Relaxed structures from a DFT study of the reaction CH3(g) + H* → CH4(g) (abstraction by a radical) at a surface Si atom on H-covered 4H-SiC(11-20)

They can include metastable forms and reference structures, such as a clean host or a free molecule. Learned potentials proposed many of the starting structures, and made any amorphous part.

A slab (C40H32Si40), relaxed in r2SCAN+rVV10 with the first 32 atoms held:
112
Lattice="10.6518 0 0 0 10.0684 0 0 0 25" pbc="T T F"
H 0.185 2.021 6
H 5.511 2.021 6
H 3.736 4.538 6
H 9.062 4.538 6
H 1.59 7.055 6
H 6.916 7.055 6
H 3.365 9.572 6
H 8.691 9.572 6
H 3.172 2.25 6.335
H 8.498 2.25 6.335
H 1.397 4.767 6.335
H 6.723 4.767 6.335
H 3.929 7.284 6.335
H 9.255 7.284 6.335
H 0.379 9.801 6.335
H 5.704 9.801 6.335
Si 2.663 0 7.217
Si 7.989 0 7.217
C 2.663 1.89 7.217
C 7.989 1.89 7.217
Si 0.888 2.517 7.217
Si 6.213 2.517 7.217
C 0.888 4.407 7.217
C 6.213 4.407 7.217
Si 4.438 5.034 7.217
Si 9.764 5.034 7.217
C 4.438 6.924 7.217
C 9.764 6.924 7.217
Si 0.888 7.551 7.217
Si 6.213 7.551 7.217
C 0.888 9.441 7.217
C 6.213 9.441 7.217
Si 5.317 0.004 8.738
Si 10.643 0.004 8.738
C 5.325 1.895 8.743
C 10.651 1.895 8.743
Si 3.555 2.521 8.739
Si 8.881 2.521 8.739
C 3.555 4.402 8.745
C 8.881 4.402 8.745
Si 1.784 5.038 8.739
Si 7.11 5.038 8.738
C 1.776 6.929 8.743
C 7.102 6.929 8.743
Si 3.546 7.555 8.739
Si 8.872 7.555 8.739
C 3.546 9.436 8.745
C 8.872 9.436 8.745
Si 2.658 0.003 10.278
Si 7.984 0.003 10.279
C 2.664 1.895 10.275
C 7.989 1.895 10.275
Si 0.89 2.52 10.278
Si 6.216 2.52 10.278
C 0.892 4.406 10.274
C 6.218 4.406 10.274
Si 4.444 5.037 10.279
Si 9.769 5.037 10.278
C 4.438 6.93 10.275
C 9.763 6.929 10.275
Si 0.885 7.554 10.278
Si 6.211 7.554 10.278
C 0.883 9.441 10.274
C 6.209 9.441 10.274
Si 5.318 0.004 11.81
Si 10.644 0.003 11.81
C 5.323 1.893 11.814
C 10.649 1.892 11.814
Si 3.555 2.524 11.81
Si 8.881 2.524 11.81
C 3.553 4.405 11.816
C 8.878 4.405 11.816
Si 1.783 5.038 11.81
Si 7.108 5.038 11.81
C 1.778 6.927 11.814
C 7.104 6.927 11.814
Si 3.546 7.558 11.81
Si 8.872 7.558 11.81
C 3.549 9.439 11.816
C 8.875 9.439 11.816
Si 2.657 0.016 13.339
Si 7.983 0.016 13.339
C 2.645 1.888 13.319
C 7.971 1.888 13.319
Si 0.893 2.526 13.335
Si 6.219 2.526 13.335
C 0.863 4.388 13.313
C 6.189 4.388 13.313
Si 9.77 5.05 13.339
Si 4.444 5.05 13.34
C 4.456 6.922 13.319
C 9.782 6.922 13.319
Si 0.882 7.56 13.335
Si 6.208 7.56 13.335
C 0.912 9.422 13.313
C 6.238 9.422 13.313
H 3.152 2.259 14.216
H 8.478 2.259 14.217
H 1.379 4.735 14.219
H 6.704 4.735 14.219
H 3.949 7.293 14.217
H 9.274 7.293 14.217
H 0.398 9.769 14.219
H 5.723 9.769 14.219
H 0.203 2.057 14.575
H 5.529 2.057 14.575
H 3.758 4.586 14.58
H 9.084 4.586 14.58
H 1.572 7.091 14.575
H 6.898 7.091 14.575
H 3.343 9.62 14.58
H 8.669 9.62 14.58
